Relaxed structures: amorphous Hf65Ba35 oxynitride with 31% N

A learned potential made each cell by melting and quenching, and DFT then relaxed it at 0 K.

A cell of the glass, with its volume free (Ba14Hf27N18O41), relaxed in r2SCAN+rVV10:
100
Lattice="11.8262 0 0 0 11.8262 0 0 0 11.8262" pbc="T T T"
Ba 2.685 4.265 0.012
Ba 7.057 2.737 0.231
O 2.761 7.485 0.27
O 5.289 4.982 0.48
Ba 6.018 11.137 0.557
O 9.606 7.594 0.738
Hf 9.997 9.994 0.729
O 4.168 1.718 0.8
Hf 0.795 7.258 0.781
O 5.568 8.497 0.88
Hf 7.452 7.879 0.978
O 3.643 10.393 1.04
Ba 1.467 11.388 1.018
N 0.007 9.102 1.078
O 8.066 9.754 1.488
O 1.337 2.408 1.788
N 0.79 5.463 1.834
Hf 3.747 8.639 1.845
O 7.245 4.027 2.324
O 7.465 0.78 2.424
Hf 5.617 5.189 2.532
O 7.108 6.727 2.519
Hf 3.335 2.112 2.646
O 1.782 7.978 2.747
N 10.391 10.704 2.678
N 3.437 4.373 2.796
O 4.371 6.887 2.809
Ba 9.526 5.674 2.889
Hf 0.774 3.829 3.131
O 2.732 0.378 3.221
Hf 11.539 9.075 3.169
Hf 8.463 11.197 3.305
Hf 2.529 6.135 3.376
O 10.762 3.36 3.768
O 3.827 9.292 3.928
O 4.727 2.253 4.133
O 10.331 7.841 4.124
Ba 0.363 0.602 4.29
O 7.026 10.191 4.337
Ba 7.336 2.618 4.471
O 2.074 2.928 4.52
O 5.697 4.829 4.529
O 0.693 5.418 4.511
O 0.825 9.993 4.451
Ba 5.948 7.762 4.878
Ba 4.682 11.634 4.89
Hf 3.945 3.95 5.087
N 8.985 0.145 5.205
Hf 2.396 9.094 5.342
N 3.138 6.004 5.402
O 9.554 5.636 5.608
Hf 10.664 3.789 5.838
Hf 10.146 7.472 6.153
Hf 7.754 10.514 6.224
O 11.449 1.892 6.284
Hf 1.262 6.031 6.348
O 0.469 7.878 6.253
N 8.686 8.786 6.542
N 2.59 10.712 6.48
N 9.029 2.975 6.688
O 3.652 8.173 6.827
Hf 9.674 1.101 6.925
N 4.112 4.106 7.153
N 0.035 4.661 7.25
O 6.059 6.588 7.218
N 5.848 10.338 7.222
O 5.939 1.658 7.372
Hf 4.174 6.191 7.44
Ba 8.241 5.084 7.942
O 8.202 11.769 7.906
Ba 1.537 2.231 8.028
Hf 3.732 10.006 7.969
O 2.006 6.238 8.328
O 10.22 7.091 8.35
Ba 0.097 9.613 8.372
O 10.673 0.269 8.623
Hf 5.211 3.066 8.592
Hf 6.127 0.081 8.662
Ba 7.087 8.455 8.697
Hf 11.814 5.379 9.211
N 2.354 9.216 9.304
N 4.205 11.495 9.331
N 6.406 4.336 9.6
O 4.368 6.706 9.562
O 3.531 2.833 9.678
Hf 9.229 11.172 9.792
O 0.788 3.817 10.005
Hf 2.431 7.457 9.992
O 7.234 10.831 10.096
O 5.829 1.569 10.157
O 10.032 5.165 10.202
O 9.753 9.275 10.245
Hf 3.711 1.119 10.648
N 0.383 6.995 10.579
Hf 9.763 7.142 10.563
Hf 5.867 5.87 10.655
O 1.735 1.025 10.768
N 7.609 6.971 10.876
Ba 11.361 2.179 11.421
N 9.844 11.797 11.567

A cell of the glass, with its volume free (Ba15Hf26N18O40), relaxed in r2SCAN+rVV10:
99
Lattice="11.8249 0 0 0 11.8249 0 0 0 11.8249" pbc="T T T"
O 7.693 10.278 0.126
Ba 2.77 6.382 0.2
Hf 2.908 9.999 0.212
Hf 5.33 3.532 0.59
Ba 6.519 8.01 0.688
O 1.076 11.319 0.651
N 3.262 2.935 0.915
N 4.03 11.497 1.027
Hf 11.565 9.706 1.088
Ba 8.127 0.891 1.194
Hf 11.294 1.159 1.18
O 4.88 5.403 1.178
O 1.684 8.823 1.36
Ba 10.055 6.362 1.47
Hf 2.582 1.11 1.6
N 10.221 2.767 1.746
N 5.92 1.968 1.907
O 0.729 6.117 1.876
O 10.429 11.178 1.898
O 0.806 1.357 2.595
O 11.15 8.473 2.589
O 8.016 7.414 2.716
O 6.746 4.636 2.765
Hf 5.077 0.19 2.868
Ba 1.124 3.863 2.959
Hf 1.218 7.63 3.117
Hf 4.804 5.467 3.259
O 3.083 6.637 3.326
N 3.293 0.868 3.502
O 5.988 10.406 3.614
O 8.208 1.75 3.688
Hf 9.694 3.055 3.693
Hf 6.483 2.83 3.764
O 9.539 5.043 3.771
Ba 8.96 9.574 3.771
Hf 7.738 6.028 4.096
N 4.638 3.851 4.429
O 1.782 9.203 4.426
Ba 0.928 0.042 4.674
O 5.622 1.252 4.767
N 5.753 6.363 4.793
O 0.518 6.948 4.915
Ba 4.477 8.763 4.918
O 11.025 2.66 5.009
O 1.998 3.056 5.162
Hf 3.729 2.114 5.367
O 7.41 4.053 5.356
O 8.511 7.023 5.652
O 11.118 10.022 5.661
Ba 2.445 5.45 5.825
Hf 0.621 8.634 6.055
O 8.465 9.684 6.237
Hf 5.655 4.693 6.258
O 2.744 0.608 6.479
Ba 6.705 11.536 6.638
Ba 9.785 4.937 6.705
N 4.268 3.245 7.101
O 5.96 8.698 7.056
O 9.245 0.227 7.205
Hf 7.772 8.052 7.225
Ba 0.813 2.551 7.333
O 0.469 5.16 7.381
N 1.976 9.509 7.434
Hf 10.052 10.132 7.428
O 4.333 5.938 7.464
N 11.189 8.233 7.919
Hf 2.872 11.388 8.175
O 6.432 4.364 8.258
N 8.343 6.454 8.489
O 4.757 11.118 8.462
O 10.29 2.817 8.727
Hf 4.352 4.357 8.824
Hf 9.781 0.949 8.928
Ba 4.324 8.197 8.93
N 11.321 11.227 8.856
N 8.712 9.267 8.964
Hf 0.839 5.832 9.148
Hf 0.806 9.17 9.1
N 2.242 1.214 9.374
N 2.296 4.533 9.712
O 1.785 7.493 9.681
Hf 9.637 7.46 9.713
O 8.113 0.389 9.863
Hf 7.121 5.371 9.895
O 5.3 5.983 10.136
O 11.022 5.912 10.234
N 2.133 10.432 10.158
Hf 0.766 0.21 10.426
Ba 5.575 0.429 10.525
O 4.64 3.014 10.456
Hf 9.121 10.416 10.655
Hf 2.468 2.78 10.766
O 10.38 0.445 11.116
Ba 9.977 3.717 11.058
O 8.375 6.624 11.145
N 10.644 9.026 11.224
O 7.174 3.843 11.285
N 0.74 2.028 11.604
O 4.188 8.604 11.596

A cell of the glass, with its volume free (Ba14Hf26N18O39), relaxed in r2SCAN+rVV10:
97
Lattice="11.7748 0 0 0 11.7748 0 0 0 11.7748" pbc="T T T"
O 10.824 6.15 0.002
O 7.823 8.801 0.093
Hf 8.137 2.931 0.276
N 4.254 5.918 0.654
Ba 2.086 9.188 0.675
O 6.178 2.753 0.902
O 2.737 3.457 0.859
Hf 11.598 4.59 0.964
Ba 8.602 6.299 1.248
Hf 1.626 1.517 1.278
O 11.523 0.611 1.358
N 9.739 3.784 1.354
O 8.577 1.402 1.588
O 5.635 10.784 1.699
Ba 8.193 10.694 2.024
N 2.615 11.716 2.029
Hf 3.056 5.111 2.135
Ba 5.654 7.91 2.119
O 0.105 8.633 2.245
N 0.471 2.918 2.278
N 1.108 5.587 2.426
Hf 10.387 2.025 2.473
O 3.53 9.061 2.852
Hf 4.198 11.001 2.993
Ba 6.864 2.157 3.48
Hf 0.219 7.147 3.546
O 3.012 3.66 3.613
N 6.985 5.781 3.644
O 10.014 6.759 3.65
Ba 0.539 10.705 3.743
O 9.802 0.443 3.789
O 3.714 6.346 3.764
O 8.101 8.861 3.905
O 4.483 1.076 3.993
Hf 0.949 3.763 4.008
N 10.758 2.927 4.525
N 6.672 11.403 4.504
Hf 8.315 6.941 4.629
Hf 5.383 5.767 4.839
Hf 3.305 8.331 4.797
N 1.307 8.197 4.926
O 5.468 7.874 4.975
O 3.635 10.413 5.029
Hf 3.815 2.497 5.111
O 0.316 5.348 5.125
N 5.422 3.691 5.42
Hf 9.919 1.315 5.544
Hf 7.762 10.067 5.557
O 1.777 2.61 5.665
Hf 5.137 11.481 5.811
O 8.231 2.375 5.99
O 11.638 0.225 6.052
Hf 10.669 4.382 6.127
N 8.963 5.455 6.101
O 8.107 8.11 6.445
Hf 7.323 4.186 6.48
O 9.216 11.176 6.523
O 4.129 1.247 6.756
N 6.171 5.965 6.845
O 3.708 8.165 6.886
N 6.167 10.138 6.909
Hf 5.753 8.027 7.118
Hf 0.945 1.631 7.266
O 10.937 2.574 7.305
Hf 9.602 7.089 7.488
Hf 10.911 10.628 7.628
O 11.086 5.64 7.706
Ba 1.475 7.033 7.745
O 10.973 8.636 7.773
Ba 4.21 3.877 8.048
O 7.342 3.945 8.395
O 0.784 11.634 8.373
Ba 7.594 0.555 8.672
O 1.809 2.705 8.655
Ba 3.489 10.291 8.676
N 8.813 6.837 9.219
N 5.734 7.83 9.209
Hf 6.925 5.814 9.29
O 9.921 10.905 9.254
Ba 10.039 4.396 9.694
N 5.06 5.359 9.803
O 2.439 5.317 9.911
O 2.429 8.233 9.887
N 5.809 11.009 9.982
O 8.825 2.071 10.441
O 4.267 2.928 10.42
Hf 2.246 3.405 10.544
Hf 3.923 6.898 10.486
Ba 11.16 0.951 10.567
Ba 10.146 8.484 10.683
Hf 6.21 9.205 10.669
O 1.975 1.279 11.132
O 0.279 3.511 11.125
N 7.38 4.792 11.176
Hf 5.333 4.327 11.532
O 4.565 8.603 11.621
Ba 4.716 0.75 11.688

A cell of the glass, with its volume free (Ba14Hf27N18O41), relaxed in r2SCAN+rVV10:
100
Lattice="11.609 0 0 0 11.609 0 0 0 11.609" pbc="T T T"
N 10.58 1.157 0.109
O 0.966 9.172 0.163
Ba 10.948 7.112 0.269
Ba 2.862 5.176 0.381
Hf 11.416 10.874 0.572
N 8.328 2.807 0.804
O 1.03 2.94 0.92
Hf 5.637 10.71 0.884
Hf 8.503 0.713 1.007
Ba 6.111 6.976 1.008
O 8.563 7.968 1.002
Hf 10.568 2.966 1.191
N 9.628 10.527 1.633
Ba 5.658 2.891 1.679
O 4.158 11.512 1.944
N 6.455 9.364 2.118
O 6.884 0.727 2.245
O 3.71 6.938 2.242
O 0.625 11.112 2.451
Ba 2.625 9.437 2.568
Hf 8.433 9.191 2.696
O 9.595 1.407 2.904
O 10.455 7.939 2.914
Ba 2.427 1.623 3.048
O 10.92 3.952 3.003
O 6.132 5.104 3.003
Ba 8.855 5.664 3.028
O 3.059 4.33 3.088
Ba 1.058 6.135 3.218
Hf 10.646 11.376 3.629
Hf 4.312 5.736 3.738
O 8.362 10.919 4.118
Hf 7.473 1.356 4.16
O 5.747 2.463 4.161
N 8.254 3.296 4.191
O 8.391 8.052 4.39
O 0.076 1.303 4.51
Hf 10.211 2.768 4.511
O 1.021 8.361 4.523
Ba 5.586 9.88 4.7
Hf 10.645 8.172 4.931
O 11.093 6.086 5.032
Hf 6.728 4.388 5.109
O 6.018 6.65 5.147
N 3.242 6.785 5.185
O 3.075 10.168 5.223
N 10.613 10.227 5.382
O 3.091 1.928 5.517
O 4.642 4.475 5.592
O 6.311 0.477 5.738
O 8.944 1.342 5.815
Ba 1.981 4.149 6.025
N 8.305 5.365 6.029
Hf 2.448 8.435 5.985
Hf 5.017 2.028 6.135
Hf 7.658 7.434 6.248
Hf 8.868 10.907 6.217
O 10.481 3.528 6.348
Ba 1.556 0.338 6.708
O 7.405 9.566 6.682
Hf 10.186 5.703 6.796
Hf 4.657 6.348 6.769
N 6.645 3.215 6.884
N 9.635 7.658 6.87
Hf 8.593 3.148 7.29
O 1.157 7.772 7.346
O 4.027 8.19 7.512
O 0.4 5.254 7.837
O 4.575 1.472 7.992
N 3.394 5.325 8.039
N 6.398 6.868 7.996
O 9.74 11.405 7.988
Ba 11.055 9.218 8.455
N 9.315 4.913 8.712
Hf 1.916 6.476 8.681
Ba 6.166 11.289 8.7
O 1.833 10.51 8.791
N 8.708 2.248 9.212
Ba 5.112 3.78 9.224
N 0.305 2.272 9.337
Hf 7.987 6.623 9.297
Hf 11.268 4.269 9.459
Hf 4.883 7.926 9.546
Hf 10.217 0.978 9.603
O 2.701 7.929 9.875
O 9.452 7.867 10.009
O 6.911 8.32 10.243
O 0.997 5.596 10.31
Hf 2.484 9.871 10.483
O 10.167 10.463 10.516
O 4.714 6.343 10.637
Hf 8.527 3.785 10.663
O 7.284 5.352 10.677
N 4.557 9.766 10.811
Hf 1.641 1.94 10.94
O 3.403 2.816 11.007
Hf 8.468 9.389 11.146
N 7.366 11.199 11.271
O 1.737 0.04 11.446
N 10.343 4.406 11.371

A cell of the glass, with its volume free (Ba14Hf26N18O39), relaxed in r2SCAN+rVV10:
97
Lattice="11.7029 0 0 0 11.7029 0 0 0 11.7029" pbc="T T T"
N 9.098 4.286 0.013
Hf 11.005 3.785 0.323
Ba 2.113 6.258 0.856
N 5.954 10.671 1.001
Ba 9.616 0.431 1.14
O 4.483 1.933 1.211
O 1.586 10.611 1.396
Ba 1.781 1.481 1.477
N 6.354 7.768 1.622
Hf 7.476 9.394 1.595
O 11.471 5.31 1.728
Ba 4.053 9.133 1.709
Hf 8.4 3.719 1.872
Hf 5.942 0.716 1.981
N 10.613 2.72 2.042
O 6.925 5.044 2.125
O 0.566 8.088 2.204
O 7.525 1.977 2.324
Hf 10.779 6.931 2.691
Ba 4.684 4.059 3.003
O 3.579 6.322 2.991
N 8.878 7.914 3.042
O 10.688 10.709 2.969
Hf 7.078 6.744 3.238
Hf 0.897 9.994 3.229
O 7.918 10.692 3.205
O 1.722 3.394 3.433
Hf 11.481 3.921 3.494
O 4.97 11.675 3.498
O 9.182 4.285 3.624
O 2.654 9.069 4.014
Hf 9.424 9.627 4.133
O 1.428 11.57 4.246
N 11.1 5.907 4.364
O 5.638 7.533 4.452
Ba 8.688 1.581 4.562
Hf 3.415 7.397 4.654
O 11.402 8.932 4.74
O 5.727 2.75 4.901
Ba 3.446 1.133 4.986
N 7.304 5.594 5.25
O 11.083 3.263 5.404
Ba 6 10.023 5.406
O 1.884 6.482 5.519
Hf 9.265 5.093 5.556
Hf 0.05 7.299 5.847
N 8.744 9.781 6.033
O 10.368 0.525 6.194
Ba 2.099 4.166 6.181
O 7.231 0.581 6.516
Hf 6.45 3.645 6.476
O 4.666 4.918 6.513
Hf 5.945 6.621 6.5
O 4.248 7.817 6.473
O 8.58 3.436 6.61
Ba 0.762 10.633 6.687
N 9.956 6.691 6.758
Hf 10.96 2.238 7.246
N 3.905 11.64 7.278
O 6.887 8.111 7.39
O 0.786 8.097 7.53
Hf 8.834 8.243 7.478
Hf 8.877 11.441 7.451
Hf 5.722 0.626 7.976
O 6.639 5.239 8.015
N 1.034 1.498 8.174
N 5.637 2.638 8.188
O 11.548 3.944 8.255
O 9.897 9.896 8.466
O 2.736 4.381 8.634
N 9.862 1.209 8.69
Ba 3.316 8.494 8.716
Hf 4.74 4.72 8.817
O 7.302 11.139 8.818
Hf 2.899 0.477 9.033
Ba 11.333 6.362 9.197
Ba 8.186 3.133 9.512
O 4.705 6.556 9.473
O 8.984 7.582 9.463
Hf 1.324 3.269 9.57
N 1.58 10.819 9.743
Hf 11.495 0.54 9.765
N 4.83 0.198 9.926
O 2.944 2.141 10.34
Hf 9.758 9.211 10.374
O 5.396 4.074 10.65
Hf 6.633 11.209 10.785
Hf 5.012 2.12 10.921
O 0.847 4.706 10.922
N 0.048 2.08 10.991
Ba 6.908 6.452 10.968
O 11.361 8.206 11.071
O 10.916 10.814 11.107
O 2.593 8.431 11.333
N 6.908 1.376 11.377
Hf 1.069 9.658 11.384
N 8.218 9.783 11.476

A cell of the glass, with its volume free (Ba14Hf27N18O41), relaxed in r2SCAN+rVV10:
100
Lattice="11.799 0 0 0 11.799 0 0 0 11.799" pbc="T T T"
Hf 2.919 8.393 0.112
Hf 2.979 4.081 0.377
N 3.704 10.347 0.742
O 0.441 0.569 0.865
Hf 3.323 0.641 0.967
Hf 0.243 2.643 1.025
Hf 5.893 3.193 0.965
O 0.969 4.712 1.006
Hf 8.862 5.974 0.982
N 7.539 4.504 1.148
O 5.195 1.182 1.17
O 4.528 7.636 1.187
Hf 11.223 8.425 1.174
O 6.959 10.464 1.26
O 7.772 1.422 1.547
N 2.375 2.462 1.535
O 4.46 4.747 1.509
O 1.357 8.353 1.556
Ba 9.881 11.793 1.591
Hf 5.29 9.423 1.652
N 10.367 2.824 2.066
O 10.677 6.614 2.174
O 8.183 7.153 2.588
Hf 8.389 2.998 2.726
O 10.593 9.559 2.651
O 3.19 0.218 2.908
O 6.218 3.133 3.076
Ba 6.031 5.851 3.292
Ba 1.516 6.139 3.346
Ba 1.33 10.285 3.549
N 5.486 9.317 3.633
Ba 8.143 9.545 3.645
Hf 2.336 1.934 3.669
Ba 5.822 0.726 3.754
O 8.814 4.734 3.981
O 0.648 1.08 4.111
Hf 9.744 6.504 4.06
O 2.032 3.82 4.251
O 8.634 1.809 4.388
Ba 11.155 3.272 4.558
N 11.364 5.914 5.145
O 3.627 1.567 5.196
O 9.103 7.987 5.303
N 2.724 9.129 5.457
Hf 4.72 9.376 5.489
O 6.086 5.2 5.894
O 11.56 9.575 5.936
O 5.281 11.23 6.058
Ba 3.822 3.879 6.245
Ba 10.89 0.308 6.348
Ba 7.958 3.434 6.313
Hf 3.536 0.321 6.854
O 1.533 11.695 6.906
N 5.682 8.269 6.993
Hf 10.021 8.706 6.997
Hf 1.563 9.575 7.045
Hf 11.408 5.357 7.158
O 10.532 3.579 7.255
O 9.199 10.527 7.347
O 1.598 4.632 7.37
Hf 6.15 6.343 7.458
O 9.876 6.706 7.602
N 3.553 10.302 8.097
N 3.805 1.776 8.153
N 1.997 7.797 8.207
Ba 6.763 10.574 8.262
O 6.779 2.613 8.372
N 4.372 6.063 8.417
Hf 4.019 8.251 8.389
O 11.491 9.278 8.453
Ba 1.257 2.259 8.885
Hf 2.293 5.772 8.873
O 7.54 5.914 8.869
N 0.08 6.048 9.127
O 9.024 8.648 9.131
O 11.325 0.125 9.477
Hf 5.295 2.147 9.576
Hf 9.213 6.689 9.64
Hf 9.832 10.461 9.745
Hf 0.58 8.115 9.802
Ba 9.011 2.692 10.05
Hf 3.71 10.671 10.13
O 5.404 0.122 10.265
O 1.96 4.328 10.306
N 4.51 8.727 10.29
N 8.417 11.647 10.509
N 1.83 9.622 10.571
O 2.488 0.498 10.805
O 2.105 6.798 10.898
O 11.52 3.077 10.964
N 4.5 3.383 11.038
O 9.773 5.121 10.969
Hf 0.062 5.184 10.995
Ba 5.699 6.238 10.999
Hf 0.651 11.257 10.997
O 6.816 2.242 11.111
O 11.137 7.215 11.293
O 8.132 7.128 11.377
N 10.897 9.923 11.449
Hf 6.905 0.297 11.783
